Relaxed structures from a DFT study of an adlayer of CH3CH(CH3)O on Al-terminated γ-TiAl(110)

They can include metastable forms and reference structures, such as a clean host or a free molecule. Learned potentials proposed many of the starting structures, and made any amorphous part.

A slab (Al48C36H84O12Ti36), relaxed in rev-vdW-DF2 with the first 48 atoms held:
216
Lattice="12.1905 0 0 -4.0635 11.2331 0 0 0 27.5" pbc="T T F"
Al 0 1.404 6
Al 4.064 1.404 6
Al 8.127 1.404 6
Al 0 4.212 6
Al 4.064 4.212 6
Al 8.127 4.212 6
Al 0 7.021 6
Al 4.064 7.021 6
Al 8.127 7.021 6
Al 0 9.829 6
Al 4.064 9.829 6
Al 8.127 9.829 6
Ti 2.032 0 7.404
Ti 6.095 0 7.404
Ti 10.159 0 7.404
Ti 2.032 2.808 7.404
Ti 6.095 2.808 7.404
Ti 10.159 2.808 7.404
Ti -2.032 5.617 7.404
Ti 2.032 5.617 7.404
Ti 6.095 5.617 7.404
Ti -2.032 8.425 7.404
Ti 2.032 8.425 7.404
Ti 6.095 8.425 7.404
Al 0 1.404 8.808
Al 4.064 1.404 8.808
Al 8.127 1.404 8.808
Al 0 4.212 8.808
Al 4.064 4.212 8.808
Al 8.127 4.212 8.808
Al 0 7.021 8.808
Al 4.064 7.021 8.808
Al 8.127 7.021 8.808
Al 0 9.829 8.808
Al 4.064 9.829 8.808
Al 8.127 9.829 8.808
Ti 2.032 0 10.212
Ti 6.095 0 10.212
Ti 10.159 0 10.212
Ti 2.032 2.808 10.212
Ti 6.095 2.808 10.212
Ti 10.159 2.808 10.212
Ti -2.032 5.617 10.212
Ti 2.032 5.617 10.212
Ti 6.095 5.617 10.212
Ti -2.032 8.425 10.212
Ti 2.032 8.425 10.212
Ti 6.095 8.425 10.212
Al 4.053 1.365 11.631
Al 8.141 1.432 11.583
Al 4.024 4.206 11.613
Al 8.091 4.217 11.638
Al 0.017 6.988 11.606
Al 4.088 6.983 11.584
Al -0.006 9.794 11.615
Al 4.087 9.841 11.563
Al 0.013 1.415 11.731
Al 0.015 4.224 11.675
Al 8.075 7.014 11.657
Al 8.137 9.869 11.659
Ti 10.092 0.025 12.926
Ti 6.032 2.794 12.879
Ti 2.188 8.367 12.941
Ti 2.114 11.182 12.89
Ti 5.991 5.592 13.017
Ti -2.149 8.327 13.046
Ti 6.014 8.422 13.019
Ti 2.023 2.76 13.105
Ti 10.138 2.925 13.181
Ti 9.953 5.599 13.223
Ti -1.84 11.185 13.237
Ti 2.349 5.675 13.374
Al 8.132 1.384 14.222
Al 0.02 6.988 14.186
Al 0.241 9.55 14.231
Al 0.234 4.282 14.317
Al 8.024 9.803 14.347
Al 7.945 4.168 14.372
H 3.793 2.026 14.53
Al 4.072 9.944 14.471
O 6.054 4.028 14.587
H 3.505 3.799 14.749
O 10.676 4.151 14.942
Al 7.916 7.106 14.915
Al 4.593 7.416 15.037
O -0.75 10.856 15.002
H 5.907 2.098 15.242
C 3.93 2.889 15.221
O 3.328 6.093 15.181
Al 0.845 1.576 15.331
C 5.41 3.068 15.521
O 8.048 11.184 15.632
H 3.368 2.659 16.133
O 4.122 8.925 16.101
H 9.706 0.923 16.284
C 10.57 4.217 16.433
H 3.215 4.514 16.516
H -0.515 6.105 16.496
H -1.971 9.024 16.5
H 6.668 9.972 16.543
C -0.77 10.838 16.466
H 1.391 10.812 16.465
H 8.945 2.741 16.603
C 3.136 5.601 16.57
H -2.255 6.258 16.564
H 1.053 5.194 16.728
H 2.49 0.287 16.784
H 4.755 1.17 16.768
H -0.796 3.571 16.775
H 1.446 6.933 16.812
H -0.235 8.749 16.752
H 8.447 4.438 16.885
C -1.413 5.635 16.903
C 7.249 10.86 16.851
C 4.631 0.108 16.97
O 1.095 2.081 16.966
C 5.782 3.376 16.96
C 9.264 3.707 17.009
H 5.245 5.894 16.988
C -1.067 9.441 16.966
C 10.375 0.764 17.142
H 6.34 4.314 17.064
C 1.769 5.928 17.114
H 10.951 1.675 17.332
H 1.742 8.957 17.255
H 3.783 10.553 17.299
H 6.426 2.574 17.377
C 4.26 6.114 17.422
C 3.843 9.459 17.465
H 4.902 3.457 17.613
H 4.178 7.182 17.596
Al 8.059 6.996 17.707
H -3.46 9.623 17.855
H 9.772 0.571 18.041
H 1.842 3.718 17.98
H -1.344 5.66 17.999
H 5.912 8.936 17.973
C 2.514 8.985 18.03
C 8.141 10.528 18.024
H 9.393 3.578 18.099
H -1.199 9.471 18.053
H 0.666 11.196 18.055
H 0.689 0.13 18.231
C 1.472 2.708 18.201
H 1.791 5.848 18.218
H 3.493 1.878 18.272
H 4.206 5.641 18.42
H 2.588 7.997 18.499
C 4.962 9.169 18.471
O 6.974 5.943 18.555
H -0.539 3.427 18.738
O 9.232 7.573 18.817
H 2.192 9.694 18.81
C 2.61 1.984 18.911
H 7.525 10.358 18.92
H 4.718 8.323 19.123
H 5.119 10.047 19.119
C 0.296 2.854 19.164
H -0.94 7.713 19.167
H 2.314 0.984 19.268
Al 7.27 1.205 19.541
H -0.092 1.876 19.488
H 6.627 3.499 19.536
C -1.893 7.662 19.738
H 2.905 2.609 19.768
C 7.047 5.58 19.939
H -2.045 9.839 19.937
H 0.656 3.405 20.044
H 5.167 4.444 19.981
O 2.912 5.024 20.04
H -1.774 5.504 20.099
O 5.795 0.675 20.218
C 6.244 4.312 20.187
H 8.101 5.372 20.194
O 8.773 1.353 20.372
H 5.474 6.893 20.64
H 7.103 7.645 20.618
C -2.024 8.94 20.569
C -1.797 6.449 20.663
C 6.545 6.719 20.823
H 3.246 7.545 20.922
H 4.004 0.137 21.025
H 1.526 7.089 21.02
H 6.363 3.99 21.233
H -2.96 8.914 21.15
H 11.086 0.415 21.297
C 2.89 5.432 21.348
H -0.87 6.505 21.255
H -1.181 9.031 21.271
C 5.022 0.392 21.38
H 9.544 6.416 21.361
H 1.6 9.552 21.435
H 10.605 2.953 21.469
C 2.521 6.924 21.47
C 9.182 1.344 21.742
H 4.5 2.471 21.726
H 5.717 10.489 21.681
H 3.903 5.318 21.829
C 10.21 0.235 21.941
H 8.973 3.495 21.945
H 0.883 4.742 21.862
H 6.667 6.468 21.889
C 9.736 2.718 22.103
H 2.163 3.523 22.122
C 1.533 10.417 22.109
C 1.919 4.593 22.209
C 4.915 1.617 22.278
H 8.307 1.134 22.39
H 2.497 7.264 22.519
H 2.545 10.64 22.485
H 5.909 1.898 22.666
H 10.551 0.196 22.986
H 0.903 10.137 22.968
H 4.26 1.411 23.139
H 10.055 2.753 23.156
H 1.974 4.878 23.273
